Relaxed point defects in InPO4 (Cmcm)

Each is one defect in a periodic cell, named by the atoms that it adds and removes. Nearby atoms may have rearranged, and its site needn't be the most stable one. Unless it was free, the lattice is the bulk crystal's, which may come from another functional.

O in place of one P atom (In16O65P15, charge -4, atomic moments summing to 0.9 μB), loosely relaxed in r2SCAN:
96
Lattice="10.6679 0 0 5.334 -8.0273 -6.8128 5.334 8.0273 -6.8128" pbc="T T T"
P 13.362 -1.238 -11.971
O 12.044 -0.431 -11.964
O 14.582 -0.254 -11.964
P 18.702 -1.156 -11.922
O 17.413 -0.273 -11.938
O 19.954 -0.216 -11.903
O 11.54 2.001 -11.601
O 13.432 -2.03 -10.689
O 18.73 -1.965 -10.643
O 16.123 2.054 -10.552
O 10.797 1.971 -10.503
In 15.966 0.062 -10.269
In 10.737 -0.168 -10.189
In 8.058 -4.006 -10.108
O 10.824 -2.195 -9.919
O 16.048 -1.969 -9.943
O 8.092 2.052 -9.794
O 13.43 2.144 -9.736
O 14.696 -3.632 -8.663
P 15.998 -2.796 -8.688
O 9.541 -3.87 -8.646
O 17.197 -3.747 -8.628
P 10.755 -2.961 -8.584
O 9.257 0.232 -8.607
O 12.113 0.314 -8.594
O 17.386 0.313 -8.583
P 8.011 1.178 -8.572
O 12.045 -3.843 -8.507
O 14.626 0.311 -8.54
P 13.339 1.234 -8.528
O 12.018 4.357 -8.471
O 9.495 4.242 -8.446
O 6.689 4.328 -8.423
O 14.823 4.356 -8.381
P 10.723 5.214 -8.45
P 16.109 5.264 -8.407
O 10.786 -2.039 -7.402
O 16.025 -2.037 -7.368
O 13.014 -6.234 -7.218
O 7.751 -6.046 -7.174
O 8.042 1.899 -7.241
O 13.358 1.973 -7.208
O 10.705 6.052 -7.193
O 16.08 6.148 -7.181
O 15.607 -5.771 -7.12
In 10.668 -7.91 -6.838
In 15.993 -7.757 -6.813
In 13.603 -4.253 -6.787
In 15.977 -0.034 -6.825
In 8.054 3.94 -6.828
In 13.369 4.005 -6.782
In 10.17 -0.213 -6.676
O 8.283 -1.547 -6.522
O 13.302 -2.072 -6.433
O 10.695 1.908 -6.383
O 5.362 2.014 -6.423
O 8.097 5.98 -6.426
O 13.381 6.053 -6.375
O 10.514 -5.947 -6.254
In 6.167 -4.391 -6.269
O 4.232 -4.019 -5.203
P 13.202 -1.222 -5.203
O 11.871 -0.419 -5.179
O 14.433 -0.204 -5.224
O 12.139 -4.415 -5.112
O 7.069 -3.079 -5.054
P 7.852 -1.34 -5.076
O 6.497 -0.493 -5.067
P 10.704 2.734 -5.12
P 5.341 2.792 -5.127
O 9.412 3.648 -5.125
O 4.086 3.711 -5.106
O 6.621 3.691 -5.125
O 11.958 3.684 -5.121
P 10.753 -5.117 -5.004
O 9.684 -4.062 -4.851
O 9.02 0.006 -4.94
O 5.345 1.964 -3.868
O 13.34 -1.905 -3.842
O 10.715 1.997 -3.807
In 3.003 -3.959 -3.556
O 8.238 -1.707 -3.611
In 5.061 -0.068 -3.45
In 8.185 -3.811 -3.41
In 10.431 -0.065 -3.394
In 7.974 3.959 -3.426
O 2.666 1.979 -2.957
O 5.289 -2.057 -2.935
O 10.786 -2.049 -2.919
O 8.007 1.941 -2.948
O 6.572 0.206 -1.838
O 11.981 0.258 -1.784
O 9.105 0.139 -1.651
P 7.869 1.072 -1.723
O 3.843 0.308 -1.626
P 2.539 1.22 -1.646

O in place of one In atom (In15O65P16, charge +1), loosely relaxed in r2SCAN:
96
Lattice="10.6679 0 0 5.334 -8.0273 -6.8128 5.334 8.0273 -6.8128" pbc="T T T"
P 13.341 -1.145 -11.906
P 18.665 -1.149 -11.907
O 14.665 -0.317 -11.946
O 17.356 -0.299 -11.948
O 19.848 -0.19 -11.756
O 12.183 -0.15 -11.764
O 10.662 1.989 -10.669
O 16.001 2.038 -10.654
O 13.362 -1.99 -10.644
O 18.628 -1.991 -10.641
In 10.68 -0.088 -10.255
In 16.009 -0.008 -10.219
In 13.409 4.014 -10.195
In 18.593 4.017 -10.195
O 10.657 -2.118 -9.86
O 15.998 -2.05 -9.805
O 8.017 1.987 -9.808
O 13.316 1.986 -9.806
P 10.666 -2.87 -8.555
O 9.401 -3.786 -8.547
O 11.934 -3.782 -8.549
O 14.731 -3.75 -8.509
O 17.276 -3.75 -8.515
P 16.003 -2.836 -8.515
O 6.739 0.276 -8.532
O 9.289 0.262 -8.531
O 12.055 0.256 -8.527
O 14.604 0.276 -8.534
P 8.022 1.175 -8.525
P 13.321 1.173 -8.524
O 9.393 4.279 -8.536
O 11.947 4.28 -8.535
O 14.73 4.266 -8.479
O 17.279 4.268 -8.476
P 10.669 5.182 -8.532
P 16.005 5.184 -8.447
O 7.94 -6.037 -7.266
O 13.399 -6.043 -7.263
O 10.669 -2.064 -7.278
O 16.007 -2.034 -7.234
O 8.02 1.971 -7.24
O 13.325 1.968 -7.239
O 10.666 5.963 -7.231
O 16 5.915 -7.126
In 8.069 -3.988 -6.862
In 13.262 -3.991 -6.863
In 10.665 -0.023 -6.799
In 16 0.005 -6.825
In 8.012 4.015 -6.802
In 13.333 4.012 -6.806
O 5.334 -7.347 -6.562
O 5.335 -6.059 -6.549
O 10.671 -5.973 -6.422
O 8.004 -1.973 -6.407
O 13.332 -1.976 -6.404
O 5.335 2.04 -6.403
O 10.671 2.024 -6.398
O 7.927 6.089 -6.392
O 13.396 6.083 -6.39
O 6.606 -4.353 -5.196
O 14.726 -4.35 -5.199
P 10.667 -5.198 -5.127
O 9.391 -4.286 -5.124
O 11.938 -4.281 -5.121
P 8.003 -1.183 -5.114
P 13.327 -1.185 -5.112
O 6.73 -0.276 -5.112
O 9.282 -0.292 -5.088
O 12.041 -0.305 -5.087
O 14.594 -0.268 -5.116
P 5.336 2.842 -5.122
P 10.672 2.82 -5.117
O 4.058 3.744 -5.119
O 6.613 3.743 -5.12
O 9.405 3.742 -5.125
O 11.939 3.745 -5.128
P 5.33 -5.152 -5.028
O 7.98 -2.011 -3.845
O 13.366 -2.008 -3.841
O 10.681 2.043 -3.823
O 5.335 2.053 -3.83
In 5.324 0.012 -3.425
In 8.022 4.003 -3.43
In 13.318 3.999 -3.429
In 10.657 -0.009 -3.306
O 5.339 -2.031 -2.993
O 2.702 1.97 -3.02
O 7.97 1.978 -3.015
O 10.671 -2.079 -2.942
O 1.455 0.233 -1.784
O 9.196 0.213 -1.778
O 3.97 0.306 -1.695
O 6.688 0.314 -1.7
P 2.663 1.162 -1.731
P 8.002 1.163 -1.733
In 5.337 -0.006 -0.016

O in place of one In atom (In15O65P16, charge -1, atomic moments summing to 1.8 μB), loosely relaxed in r2SCAN:
96
Lattice="10.6679 0 0 5.334 -8.0273 -6.8128 5.334 8.0273 -6.8128" pbc="T T T"
P 13.334 -1.17 -11.884
P 18.666 -1.17 -11.883
O 14.649 -0.315 -11.929
O 17.348 -0.319 -11.928
O 12.153 -0.221 -11.806
O 19.845 -0.217 -11.804
O 10.668 2.089 -10.699
O 13.397 -2.011 -10.62
O 18.606 -2.01 -10.618
O 16 2.033 -10.602
In 10.666 0.03 -10.337
In 8.033 -4.011 -10.191
In 13.296 -4.011 -10.191
In 15.999 -0.017 -10.222
O 10.665 -2.018 -9.773
O 16.001 -2.038 -9.772
O 7.967 2.009 -9.765
O 13.365 2.009 -9.765
P 16.001 5.12 -8.611
O 14.725 -3.75 -8.515
O 9.398 -3.733 -8.483
O 11.934 -3.731 -8.483
O 17.275 -3.75 -8.514
P 16 -2.85 -8.503
P 10.666 -2.813 -8.491
O 6.732 0.273 -8.501
O 9.281 0.303 -8.517
O 12.048 0.305 -8.518
O 14.597 0.27 -8.501
P 8.002 1.187 -8.498
P 13.328 1.187 -8.498
O 9.397 4.274 -8.498
O 11.938 4.275 -8.497
O 17.273 4.32 -8.451
P 10.667 5.191 -8.509
O 14.729 4.319 -8.45
O 8.018 -6.096 -7.286
O 13.314 -6.096 -7.285
O 16 -2.06 -7.213
O 10.665 -2.018 -7.208
O 7.995 1.986 -7.21
O 13.339 1.986 -7.21
O 10.668 5.983 -7.227
O 16.001 5.994 -7.097
O 16.001 7.282 -7.01
In 10.667 -8.009 -6.825
In 7.961 -4.077 -6.809
In 13.373 -4.078 -6.809
In 5.331 -0.027 -6.808
In 10.664 0.019 -6.821
In 8.065 4.014 -6.764
In 13.266 4.014 -6.764
O 5.334 -5.857 -6.525
O 10.665 -5.983 -6.36
O 8.02 -2.015 -6.379
O 13.31 -2.017 -6.377
O 5.33 2.023 -6.419
O 10.665 2.059 -6.36
O 7.945 6.045 -6.361
O 13.39 6.045 -6.359
P 5.334 -5.193 -5.219
P 10.667 -5.194 -5.074
O 9.392 -4.289 -5.072
O 11.943 -4.292 -5.073
O 4.061 -4.231 -5.121
O 6.605 -4.229 -5.121
P 8.023 -1.202 -5.108
P 13.307 -1.202 -5.107
O 6.734 -0.304 -5.111
O 9.28 -0.273 -5.111
O 12.05 -0.275 -5.11
O 14.596 -0.303 -5.111
P 5.331 2.822 -5.135
P 10.665 2.867 -5.083
O 4.067 3.744 -5.133
O 6.594 3.745 -5.135
O 9.4 3.778 -5.09
O 11.931 3.779 -5.091
O 5.333 2.022 -3.86
O 8.029 -1.986 -3.81
O 13.303 -1.985 -3.809
O 10.667 2.111 -3.786
In 2.769 -4.022 -3.442
In 7.898 -4.022 -3.443
In 5.332 -0.02 -3.423
In 10.665 0.093 -3.352
O 5.331 -2.077 -2.999
O 10.664 -1.999 -2.951
O 2.728 1.994 -3.023
O 7.937 1.994 -3.023
O 1.51 0.171 -1.899
O 9.155 0.171 -1.895
P 2.68 1.141 -1.761
P 7.985 1.141 -1.76
O 3.991 0.27 -1.731
O 6.674 0.27 -1.732

O in place of one In atom (In15O65P16, charge -3), loosely relaxed in r2SCAN:
96
Lattice="10.6679 0 0 5.334 -8.0273 -6.8128 5.334 8.0273 -6.8128" pbc="T T T"
In 16.231 -0.109 -13.524
P 13.34 -1.161 -11.869
O 14.698 -0.358 -11.917
P 18.533 -0.994 -11.706
O 12.21 -0.172 -11.746
O 19.798 -0.18 -11.746
O 17.346 0.018 -11.54
O 10.66 2.13 -10.706
O 13.392 -2.016 -10.603
O 18.6 -1.994 -10.563
O 15.948 2.161 -10.592
In 10.665 0.061 -10.364
In 15.824 0.126 -10.111
O 10.691 -1.965 -9.764
O 7.989 1.938 -9.782
O 13.325 1.943 -9.812
O 15.979 -1.932 -9.729
O 14.852 4.061 -8.753
O 17.415 4.206 -8.67
P 16.076 4.986 -8.69
O 9.472 4.164 -8.603
P 10.659 5.181 -8.591
O 9.408 -3.697 -8.52
O 11.943 -3.72 -8.521
O 14.743 -3.719 -8.534
O 17.275 -3.7 -8.546
P 10.683 -2.793 -8.51
P 16.003 -2.8 -8.505
O 9.252 0.261 -8.482
P 7.994 1.179 -8.481
O 12.01 4.401 -8.531
O 6.693 0.309 -8.438
O 14.54 0.341 -8.379
O 12.011 0.375 -8.443
P 13.273 1.283 -8.447
O 13.311 -6.063 -7.289
O 8.026 -6.031 -7.278
O 13.294 2.2 -7.256
O 10.461 5.971 -7.331
O 16.008 -2.056 -7.183
O 10.692 -2.035 -7.2
O 8.016 2.016 -7.215
O 16.146 5.522 -7.222
In 13.382 -4.041 -6.852
O 14.763 5.921 -6.896
In 7.97 -4.016 -6.849
In 10.634 -0.001 -6.782
In 8.065 4.062 -6.843
In 13.422 4.308 -6.82
In 5.343 -0.013 -6.75
O 5.36 -5.856 -6.53
O 8.028 -1.952 -6.391
O 13.341 -1.973 -6.41
O 5.322 2.039 -6.4
O 10.676 2.042 -6.397
O 10.67 -6.075 -6.349
O 7.944 6.051 -6.335
O 12.704 6.374 -6.196
P 5.363 -5.172 -5.239
O 9.424 -4.252 -5.199
O 11.97 -4.315 -5.16
O 4.092 -4.202 -5.169
O 11.984 3.771 -5.155
P 10.673 -5.192 -5.131
O 6.642 -4.223 -5.129
P 8.033 -1.177 -5.089
P 13.326 -1.197 -5.111
O 6.747 -0.275 -5.076
O 9.294 -0.263 -5.063
O 12.067 -0.278 -5.097
O 14.605 -0.282 -5.086
P 5.358 2.839 -5.117
P 10.72 2.856 -5.128
O 4.1 3.749 -5.072
O 6.644 3.724 -5.142
O 9.446 3.769 -5.13
O 13.33 -2.028 -3.855
O 8.018 -2.002 -3.827
O 5.391 2.029 -3.847
O 10.736 2.079 -3.836
In 2.785 -4.092 -3.503
In 8.006 -4.057 -3.471
In 5.338 0.015 -3.355
In 2.686 4.004 -3.423
In 8.009 4.003 -3.43
In 10.753 0.042 -3.242
O 5.307 -2.062 -3.07
O 10.7 -2.06 -3.001
O 2.794 2.001 -3
O 7.978 2.003 -3.021
O 1.614 0.16 -1.847
O 9.248 0.243 -1.842
P 8.052 1.151 -1.755
O 6.756 0.243 -1.724
P 2.748 1.156 -1.722
O 4.088 0.337 -1.647

O in place of one In atom (In15O65P16, charge -2, atomic moments summing to 0.9 μB), loosely relaxed in r2SCAN:
96
Lattice="10.6679 0 0 5.334 -8.0273 -6.8128 5.334 8.0273 -6.8128" pbc="T T T"
P 13.319 -1.144 -11.882
P 18.665 -1.131 -11.87
O 14.655 -0.312 -11.94
O 17.316 -0.327 -11.926
O 12.179 -0.168 -11.772
O 19.785 -0.131 -11.752
O 10.673 2.12 -10.684
O 13.4 -2 -10.622
O 18.617 -2.006 -10.626
O 16.006 2.052 -10.612
In 10.659 0.049 -10.367
In 7.997 -4.003 -10.185
In 13.3 -3.996 -10.191
In 15.977 0 -10.238
O 10.67 -1.994 -9.764
O 16.006 -2.021 -9.766
O 7.973 2.023 -9.777
O 13.371 2.022 -9.781
P 16.014 5.187 -8.679
O 9.385 -3.704 -8.479
O 11.926 -3.72 -8.48
O 14.717 -3.723 -8.509
O 17.261 -3.742 -8.507
P 10.659 -2.797 -8.49
P 15.994 -2.833 -8.497
O 6.727 0.29 -8.515
O 9.275 0.319 -8.515
O 12.05 0.333 -8.514
O 14.596 0.287 -8.506
P 8.001 1.205 -8.509
P 13.328 1.214 -8.507
O 9.4 4.275 -8.486
O 11.952 4.283 -8.474
O 17.277 4.331 -8.512
O 14.733 4.358 -8.519
P 10.675 5.185 -8.497
O 16.047 6.273 -7.453
O 8.034 -6.086 -7.292
O 13.321 -6.085 -7.29
O 10.669 -2.006 -7.203
O 16.004 -2.04 -7.21
O 7.978 2.008 -7.223
O 13.355 2.025 -7.228
O 10.665 5.995 -7.23
In 10.663 -7.998 -6.834
In 7.944 -4.083 -6.798
In 13.372 -4.08 -6.802
In 10.667 0.029 -6.823
In 16.006 -0.002 -6.82
In 8.022 4.041 -6.772
In 13.352 4.06 -6.764
O 5.35 -5.779 -6.513
O 10.677 -5.97 -6.37
O 8.024 -2.008 -6.387
O 13.315 -2.007 -6.386
O 5.328 2.04 -6.412
O 10.663 2.069 -6.392
O 7.93 6.059 -6.351
O 13.393 6.089 -6.356
O 5.186 5.594 -6.31
P 5.335 -5.145 -5.193
P 10.666 -5.18 -5.086
O 9.387 -4.285 -5.087
O 11.936 -4.269 -5.082
O 4.051 -4.199 -5.095
O 6.605 -4.178 -5.084
P 8.024 -1.184 -5.121
P 13.317 -1.181 -5.121
O 6.73 -0.292 -5.129
O 9.274 -0.252 -5.128
O 12.062 -0.257 -5.124
O 14.606 -0.282 -5.133
P 5.33 2.805 -5.106
P 10.67 2.873 -5.112
O 4.037 3.677 -5.067
O 6.594 3.725 -5.102
O 9.393 3.772 -5.107
O 11.932 3.789 -5.123
O 8.022 -1.956 -3.819
O 13.342 -1.954 -3.819
O 5.362 1.985 -3.849
O 10.686 2.099 -3.823
In 2.738 -3.994 -3.427
In 7.93 -3.992 -3.423
In 5.331 -0.047 -3.415
In 10.665 0.077 -3.317
O 10.695 -2.051 -3.122
O 5.345 -2.094 -2.996
O 2.754 2.012 -3.02
O 7.948 2.018 -3.019
O 1.513 0.191 -1.899
O 9.149 0.176 -1.895
P 2.676 1.144 -1.768
P 7.998 1.146 -1.767
O 3.991 0.267 -1.735
O 6.671 0.289 -1.737

P in place of one O atom (In16O63P17, charge +1), loosely relaxed in r2SCAN:
96
Lattice="10.6679 0 0 5.334 -8.0273 -6.8128 5.334 8.0273 -6.8128" pbc="T T T"
In 15.996 -0.004 -13.555
P 13.36 -1.168 -11.868
P 18.656 -1.199 -11.885
O 19.952 -0.331 -11.875
O 14.613 -0.236 -11.884
O 17.414 -0.242 -11.891
O 12.08 -0.271 -11.844
O 10.598 2.028 -10.749
O 16.003 2.103 -10.661
O 13.37 -1.97 -10.595
O 18.637 -1.999 -10.606
In 10.646 -0.006 -10.196
In 16.017 0.074 -10.187
In 13.304 3.983 -10.242
O 10.676 -2.071 -9.794
O 15.994 -1.965 -9.815
O 8.014 1.992 -9.804
O 13.278 1.954 -9.823
O 14.7 4.184 -8.551
O 9.384 -3.781 -8.521
O 11.925 -3.806 -8.513
O 17.258 -3.675 -8.546
O 14.68 -3.627 -8.525
P 10.654 -2.869 -8.518
P 15.991 -2.754 -8.532
O 6.725 0.313 -8.499
O 9.268 0.272 -8.516
O 12.049 0.25 -8.517
O 14.605 0.306 -8.51
P 8.008 1.206 -8.511
P 13.311 1.18 -8.52
O 17.263 4.182 -8.523
O 11.915 4.312 -8.539
O 9.375 4.352 -8.536
P 15.979 5.068 -8.538
P 10.66 5.244 -8.51
O 13.865 -6.062 -7.25
O 7.739 -6.078 -7.236
P 15.742 -5.929 -7.165
O 10.682 -2.084 -7.224
O 16.009 -1.983 -7.235
O 8.028 2.001 -7.229
O 13.296 1.984 -7.243
O 15.974 5.791 -7.201
O 10.666 6.002 -7.202
In 7.995 -3.98 -6.861
In 13.255 -3.858 -6.836
In 5.341 0.041 -6.789
In 10.656 -0.024 -6.817
In 8.02 4.036 -6.806
In 13.301 4.015 -6.817
In 5.43 7.755 -6.763
O 10.718 -5.963 -6.425
O 7.971 -1.951 -6.414
O 13.381 -1.849 -6.43
O 10.65 2.014 -6.398
O 5.341 2.073 -6.38
O 13.307 6.049 -6.37
O 7.991 6.084 -6.357
P 5.238 -5.116 -5.153
O 6.557 -4.292 -5.176
O 9.358 -4.289 -5.167
O 11.919 -4.221 -5.153
P 10.658 -5.155 -5.146
O 14.642 -4.207 -5.113
P 7.993 -1.186 -5.109
P 13.359 -1.115 -5.107
O 9.29 -0.312 -5.104
O 6.745 -0.242 -5.073
O 12.069 -0.235 -5.118
O 14.618 -0.196 -5.066
P 10.658 2.795 -5.106
P 5.335 2.881 -5.106
O 9.392 3.721 -5.101
O 11.926 3.714 -5.111
O 4.049 3.766 -5.11
O 6.605 3.796 -5.114
O 13.337 -1.959 -3.857
O 7.982 -2.02 -3.849
O 10.663 1.992 -3.826
O 5.363 2.106 -3.802
In 13.283 -3.988 -3.393
In 10.718 -0.078 -3.436
In 5.342 0.089 -3.369
In 8.005 4.023 -3.428
In 13.3 3.989 -3.425
O 10.674 -2.128 -2.979
O 2.657 1.959 -2.979
O 8.051 1.993 -2.964
O 5.344 -1.933 -2.948
O 9.199 0.044 -1.882
O 1.514 0.072 -1.813
P 8.111 1.106 -1.762
P 2.639 1.137 -1.714
O 4.001 0.384 -1.617
O 6.745 0.448 -1.545

P in place of one O atom (In16O63P17, charge +3), loosely relaxed in r2SCAN:
96
Lattice="10.6679 0 0 5.334 -8.0273 -6.8128 5.334 8.0273 -6.8128" pbc="T T T"
In 15.973 -0.001 -13.535
O 19.97 -0.395 -11.974
P 18.647 -1.254 -11.928
P 13.357 -1.244 -11.878
O 12.074 -0.331 -11.884
O 14.608 -0.312 -11.862
O 17.419 -0.279 -11.893
O 10.556 1.849 -11.458
O 13.364 -2.05 -10.6
O 18.624 -2.029 -10.629
O 15.986 2.012 -10.589
In 10.646 0.069 -10.257
In 16.015 -0.033 -10.193
O 13.155 1.952 -9.853
O 10.68 -2.019 -9.832
O 8.118 1.997 -9.834
O 15.905 -2.111 -9.721
O 9.444 -3.783 -8.565
O 11.99 -3.782 -8.591
P 10.686 -2.846 -8.59
O 9.294 0.248 -8.558
O 6.744 0.287 -8.558
O 14.588 0.297 -8.56
P 8.029 1.186 -8.557
P 13.281 1.162 -8.558
O 14.683 4.135 -8.609
O 17.252 4.135 -8.552
O 12.018 0.225 -8.549
O 11.893 4.303 -8.524
O 9.377 4.357 -8.526
P 15.96 5.011 -8.534
P 10.658 5.258 -8.485
O 6.695 -3.705 -8.437
P 16.153 -2.749 -8.402
O 14.94 -3.892 -8.177
P 15.489 -5.38 -7.557
O 13.853 -5.862 -7.286
O 8.021 1.949 -7.253
O 13.285 1.945 -7.267
O 10.787 -2.146 -7.236
O 16.091 -1.938 -7.16
O 10.657 6.008 -7.178
O 7.857 -6.014 -7.143
O 15.935 5.637 -7.147
In 8.17 -3.949 -6.804
In 10.644 -0.039 -6.819
In 5.348 0.106 -6.81
In 8.019 3.983 -6.84
In 13.299 3.965 -6.836
In 5.438 7.603 -6.767
In 12.922 -3.698 -6.695
O 10.758 -5.947 -6.359
O 8.065 -1.915 -6.415
O 13.434 -1.754 -6.448
O 10.644 1.997 -6.383
O 5.32 2.106 -6.429
O 7.974 6.026 -6.375
O 13.278 5.994 -6.406
P 5.191 -4.896 -5.408
O 6.504 -4.117 -5.246
O 6.58 3.791 -5.161
O 9.334 -4.342 -5.063
O 14.586 -4.066 -5.136
P 8.011 -1.158 -5.098
P 13.375 -1.044 -5.098
O 9.308 -0.277 -5.065
O 6.747 -0.236 -5.088
O 12.063 -0.201 -5.108
O 14.625 -0.121 -5.064
P 10.662 2.778 -5.095
P 5.318 2.87 -5.129
O 4.028 3.735 -5.107
O 9.378 3.69 -5.092
O 11.925 3.699 -5.101
P 10.628 -5.211 -5.037
O 11.839 -4.206 -4.99
O 13.342 -1.908 -3.863
O 7.994 -1.995 -3.84
O 10.671 2.004 -3.79
O 5.397 2.098 -3.821
In 7.917 3.93 -3.524
In 2.649 -3.951 -3.358
In 7.893 -4.023 -3.418
In 10.736 -0.054 -3.398
In 5.323 0.079 -3.372
In 13.335 3.947 -3.44
O 10.682 -2.072 -2.893
O 5.353 -1.923 -2.927
O 2.602 1.935 -2.9
O 8.14 1.937 -2.947
P 8.123 1.107 -1.701
O 9.285 0.105 -1.641
O 1.406 0.181 -1.589
O 3.961 0.348 -1.592
P 2.637 1.175 -1.595
O 6.767 0.472 -1.492

P in place of one O atom (In16O63P17, charge +5), loosely relaxed in r2SCAN:
96
Lattice="10.6679 0 0 5.334 -8.0273 -6.8128 5.334 8.0273 -6.8128" pbc="T T T"
P 18.691 -1.134 -11.956
O 17.421 -0.214 -11.961
O 19.94 -0.147 -11.974
P 13.381 -1.16 -11.918
O 12.074 -0.276 -11.909
O 14.635 -0.211 -11.95
O 13.443 -1.925 -10.611
O 18.725 -1.892 -10.645
O 10.636 2.018 -10.619
O 15.957 2.046 -10.574
In 10.613 -0.125 -10.257
In 16.055 -0.043 -10.297
In 13.444 -3.957 -10.202
In 18.668 -3.96 -10.242
In 7.914 4.116 -10.091
In 13.546 4.043 -9.965
O 10.714 -2.116 -9.897
O 13.186 2.026 -9.926
O 16.116 -2.081 -9.789
O 7.999 2.032 -9.814
O 14.468 0.17 -8.787
P 13.246 1.16 -8.692
O 9.487 -3.835 -8.648
P 16.103 -2.903 -8.556
P 10.708 -2.846 -8.593
O 9.172 0.209 -8.582
O 11.964 0.305 -8.604
O 11.985 -3.722 -8.543
O 17.271 0.414 -8.494
P 7.965 1.222 -8.528
O 9.438 4.331 -8.529
O 11.986 4.294 -8.496
P 10.71 5.231 -8.509
O 6.72 -3.713 -8.369
O 14.819 -3.689 -8.364
O 6.655 4.263 -8.407
P 16.057 5.157 -8.388
O 14.814 4.202 -8.341
O 13.514 1.892 -7.366
O 10.545 -2.06 -7.301
O 16.176 -1.798 -7.283
O 13.349 -6.076 -7.169
O 8.093 1.984 -7.23
O 10.725 6.032 -7.237
O 7.829 -6.219 -7.143
In 15.562 0.581 -7.061
O 16.044 5.936 -7.11
In 8.504 -4.344 -6.929
In 10.627 0.032 -6.924
In 10.697 -7.983 -6.813
In 13.122 -4.051 -6.819
In 5.412 7.948 -6.84
In 8.085 4.016 -6.75
In 13.317 3.994 -6.736
O 13.403 -2.031 -6.458
O 5.322 -5.971 -6.402
O 10.532 -5.843 -6.368
O 10.76 2.029 -6.433
O 5.528 2.344 -6.431
O 8.051 6.061 -6.381
O 13.386 6.063 -6.395
O 7.638 -2.499 -6.048
P 5.881 -2.219 -5.792
O 9.182 -0.434 -5.288
O 14.658 -0.293 -5.257
P 13.332 -1.192 -5.199
O 6.554 -0.726 -5.231
O 12.035 -0.329 -5.206
P 4.774 -5.569 -5.1
O 14.52 -4.398 -5.092
P 10.705 2.765 -5.112
P 5.417 2.976 -5.054
O 9.456 3.693 -5.082
O 11.976 3.689 -5.068
P 10.64 -5.154 -5.006
O 9.331 -4.228 -4.982
O 11.87 -4.213 -5.025
P 8.053 -1.351 -4.982
O 4.077 3.773 -5.048
O 6.657 3.892 -4.98
O 13.414 -1.919 -3.878
O 10.684 1.909 -3.868
O 5.411 1.998 -3.902
O 8.083 -1.941 -3.623
In 10.718 -0.087 -3.396
In 5.213 0.056 -3.325
O 5.418 -1.996 -3
O 10.678 -2.115 -2.898
O 2.66 2.015 -2.895
O 8.071 2.046 -2.93
O 1.402 0.158 -1.744
O 3.928 0.273 -1.654
O 6.725 0.329 -1.722
O 9.299 0.268 -1.686
P 2.619 1.118 -1.689
P 8.034 1.194 -1.685

P in place of one O atom (In16O63P17, charge -1), loosely relaxed in r2SCAN:
96
Lattice="10.6679 0 0 5.334 -8.0273 -6.8128 5.334 8.0273 -6.8128" pbc="T T T"
P 13.326 -1.194 -11.927
P 18.663 -1.175 -11.926
O 12.057 -0.285 -11.927
O 14.589 -0.274 -11.927
O 19.947 -0.288 -11.926
O 17.406 -0.247 -11.927
O 13.307 -1.994 -10.645
O 18.657 -1.967 -10.639
O 10.655 1.958 -10.638
O 16.049 2.045 -10.647
In 10.681 -0.045 -10.213
In 16 0.014 -10.227
In 18.546 3.987 -10.208
O 15.941 -2.05 -9.953
O 10.653 -2.07 -9.816
O 13.366 2.016 -9.769
O 8.022 1.972 -9.742
O 11.884 -3.818 -8.558
O 14.68 -3.7 -8.551
O 17.213 -3.74 -8.648
P 15.966 -2.808 -8.641
O 14.675 4.341 -8.564
O 9.341 -3.687 -8.477
P 10.653 -2.845 -8.518
O 6.749 0.252 -8.518
O 9.298 0.25 -8.493
O 12.093 0.273 -8.514
O 14.635 0.291 -8.511
P 8.024 1.153 -8.482
P 13.36 1.201 -8.51
O 17.217 4.209 -8.483
O 9.348 4.326 -8.491
P 15.988 5.182 -8.522
O 11.88 4.287 -8.39
P 10.633 5.219 -8.4
O 16.025 -1.938 -7.42
O 13.357 -6.051 -7.3
O 8.036 -6.009 -7.272
O 10.786 -2.036 -7.252
O 8.01 1.933 -7.185
O 13.356 1.97 -7.205
O 15.988 5.957 -7.224
O 10.607 5.978 -7.089
In 10.667 -8.014 -6.815
In 13.214 -4.038 -6.834
In 7.897 -3.932 -6.804
In 5.383 0.022 -6.812
In 10.713 0.009 -6.814
In 8.002 3.987 -6.809
In 13.327 4.017 -6.816
In 5.346 7.983 -6.825
O 5.323 -6.069 -6.401
O 10.715 -5.983 -6.393
O 13.44 -2.017 -6.394
O 8.192 -1.746 -6.429
O 5.327 2.065 -6.401
O 10.721 2.061 -6.404
O 7.972 6.032 -6.396
O 13.323 6.059 -6.398
P 5.113 -5.288 -5.113
P 10.627 -5.173 -5.114
O 14.311 -4.73 -5.114
O 9.342 -4.33 -5.115
O 11.822 -4.167 -5.114
P 6.147 -3.496 -5.111
P 13.408 -1.217 -5.113
P 8.117 -1.01 -5.115
O 12.121 -0.328 -5.112
O 14.661 -0.278 -5.112
O 6.781 -0.165 -5.114
O 9.357 -0.042 -5.113
P 10.693 2.845 -5.114
P 5.33 2.853 -5.114
O 9.397 3.724 -5.115
O 4.064 3.77 -5.113
O 6.607 3.755 -5.115
O 11.945 3.78 -5.113
O 13.443 -2.021 -3.835
O 8.198 -1.751 -3.805
O 5.33 2.064 -3.827
O 10.719 2.061 -3.823
In 7.899 -3.934 -3.424
In 5.383 0.023 -3.414
In 10.714 0.01 -3.411
In 8.001 3.989 -3.422
In 13.327 4.017 -3.41
O 10.786 -2.035 -2.974
O 8.012 1.934 -3.044
O 2.688 1.969 -3.023
O 5.359 -1.939 -2.81
O 1.423 0.277 -1.71
O 3.966 0.289 -1.715
O 6.75 0.254 -1.71
O 9.299 0.252 -1.732
P 2.692 1.201 -1.717
P 8.024 1.156 -1.746
